Relaxed crystal structures

HgAu2S2 (P41212), relaxed in r2SCAN+rVV10:
{"group": "P4_12_12", "cell": {"a": 7.161, "c": 8.963}, "sites": [["Hg", "4a", 0.2987, 0.2987, 0], ["Au", "8b", 0.517, 0.259, 0.378], ["S", "8b", 0.2636, 0.3868, 0.2558]]}

Hg2Au4S3 (Ibam), relaxed in r2SCAN+rVV10:
{"group": "Ibam", "cell": {"a": 8.671, "b": 7.449, "c": 12.294}, "sites": [["Hg", "4d", 0.5, 0, 0], ["Hg", "4b", 0.5, 0, 0.25], ["Au", "16k", 0.1694, 0.1552, 0.137], ["S", "4a", 0, 0, 0.25], ["S", "8j", 0.3319, 0.2586, 0]]}

HgAu2S2 (Ibam), relaxed in r2SCAN+rVV10:
{"group": "Ibam", "cell": {"a": 6.697, "b": 10.196, "c": 7.014}, "sites": [["Hg", "4c", 0, 0, 0], ["Au", "8e", 0.25, 0.25, 0.25], ["S", "8j", 0.188, 0.3913, 0]]}

HgPtS2 (C2/m), relaxed in r2SCAN+rVV10:
{"group": "C2/m", "cell": {"a": 8.112, "b": 3.499, "c": 6.399, "beta": 109.66}, "sites": [["Pt", "2a", 0, 0, 0], ["Hg", "2d", 0, 0.5, 0.5], ["S", "4i", 0.1445, 0.5, 0.2289]]}

HgAu2SeS (Cm), relaxed in r2SCAN+rVV10:
{"group": "Cm", "cell": {"a": 6.523, "b": 6.158, "c": 6.009, "beta": 89.19}, "sites": [["Hg", "2a", 0, 0, 0], ["Au", "4b", 0.2529, 0.2506, 0.5182], ["S", "2a", 0.3172, 0, 0.7982], ["Se", "2a", 0.6719, 0, 0.2156]]}

HgAu2TeS (P31), relaxed in r2SCAN+rVV10:
{"group": "P3_1", "cell": {"a": 7.21, "c": 9.232}, "sites": [["Hg", "3a", 0.8113, 0.9873, 0], ["Au", "3a", 0.3493, 0.5088, -0.0028], ["Au", "3a", 0.8233, 0.5115, 0.0072], ["S", "3a", 0.6656, 0.6609, 0.866], ["Te", "3a", 0.0081, 0.3449, 0.1517]]}

HgAu2SeS (P31), relaxed in r2SCAN+rVV10:
{"group": "P3_1", "cell": {"a": 7.112, "c": 8.646}, "sites": [["Hg", "3a", 0.8091, 0.9966, 0], ["Au", "3a", 0.3349, 0.5023, 0.0007], ["Au", "3a", 0.827, 0.5066, 0.0079], ["S", "3a", 0.6602, 0.659, 0.8691], ["Se", "3a", 0.0012, 0.3401, 0.1474]]}

HgAu2S2 (P41), relaxed in r2SCAN+rVV10:
{"group": "P4_1", "cell": {"a": 7.296, "c": 8.68}, "sites": [["Au", "4a", 0.3151, 0.8225, 0], ["Hg", "4a", 0.5328, 0.7977, 0.3874], ["Au", "4a", 0.0258, 0.7605, 0.3735], ["S", "4a", 0.2685, 0.908, 0.2532], ["S", "4a", 0.7768, 0.6184, 0.4924]]}

HgAu2S2 (P21), relaxed in r2SCAN+rVV10:
{"group": "P2_1", "cell": {"a": 6.906, "b": 8.711, "c": 7.447, "beta": 92.81}, "sites": [["Hg", "2a", 0.2581, 0, 0.3537], ["Hg", "2a", 0.1799, 0.3808, 0.0849], ["Au", "2a", 0.7625, 0.2759, 0.1336], ["Au", "2a", 0.2767, 0.3894, 0.5841], ["Au", "2a", -0.0511, 0.6393, 0.2399], ["Au", "2a", 0.4545, 0.6357, 0.2355], ["S", "2a", 0.3683, 0.2604, 0.33], ["S", "2a", 0.1334, 0.5271, 0.808], ["S", "2a", 0.6947, 0.5309, 0.0672], ["S", "2a", 0.2132, 0.7318, 0.4113]]}

Hg2Au4SeS3 (P21), relaxed in r2SCAN+rVV10:
{"group": "P2_1", "cell": {"a": 6.94, "b": 8.731, "c": 7.563, "beta": 92.53}, "sites": [["Hg", "2a", 0.2489, 0, 0.3569], ["Hg", "2a", 0.1668, 0.39, 0.0887], ["Au", "2a", 0.7609, 0.2854, 0.1295], ["Au", "2a", 0.282, 0.3991, 0.5971], ["Au", "2a", -0.0619, 0.645, 0.2385], ["Au", "2a", 0.4458, 0.6417, 0.2321], ["Se", "2a", 0.3796, 0.2667, 0.3324], ["S", "2a", 0.1308, 0.5377, 0.8129], ["S", "2a", 0.687, 0.5402, 0.0646], ["S", "2a", 0.2028, 0.7309, 0.4084]]}

HgAu2S2 (P21), relaxed in r2SCAN:
{"group": "P2_1", "cell": {"a": 7.195, "b": 8.713, "c": 7.561, "beta": 94.04}, "sites": [["Hg", "2a", 0.2629, 0, 0.335], ["Hg", "2a", 0.1975, 0.388, 0.0792], ["Au", "2a", 0.7719, 0.275, 0.1457], ["Au", "2a", 0.257, 0.3848, 0.5806], ["Au", "2a", -0.0313, 0.6386, 0.2369], ["Au", "2a", 0.4741, 0.6358, 0.2333], ["S", "2a", 0.3583, 0.2643, 0.3319], ["S", "2a", 0.1304, 0.5246, 0.8036], ["S", "2a", 0.7113, 0.5303, 0.0806], ["S", "2a", 0.2347, 0.7312, 0.3933]]}

HgAu2S2 (C2/c), relaxed in r2SCAN+rVV10:
{"group": "C2/c", "cell": {"a": 6.811, "b": 7.122, "c": 9.887, "beta": 91.68}, "sites": [["Hg", "4c", 0.25, 0.25, 0], ["Au", "4d", 0.25, 0.25, 0.5], ["Au", "4e", 0, 0.9979, 0.25], ["S", "8f", 0.3006, 0.9938, 0.1496]]}

HgAu2S2 (C2/c), relaxed in r2SCAN+rVV10:
{"group": "C2/c", "cell": {"a": 9.121, "b": 12.484, "c": 6.143, "beta": 133.33}, "sites": [["Hg", "4e", 0, 0.3917, 0.25], ["Au", "4a", 0, 0, 0], ["Au", "4c", 0.25, 0.25, 0], ["S", "8f", 0.2925, 0.0925, 0.2249]]}

HgAu2S2 (P212121), relaxed in r2SCAN+rVV10:
{"group": "P2_12_12_1", "cell": {"a": 7.226, "b": 7.056, "c": 8.936}, "sites": [["Hg", "4a", 0.081, 0.2711, 0.6196], ["Au", "4a", 0.3097, 0.2728, 0.0008], ["Au", "4a", 1.0029, 0.4732, 0.2442], ["S", "4a", 0.0494, 0.3729, 0.8736], ["S", "4a", 0.1548, 0.2246, 0.3607]]}
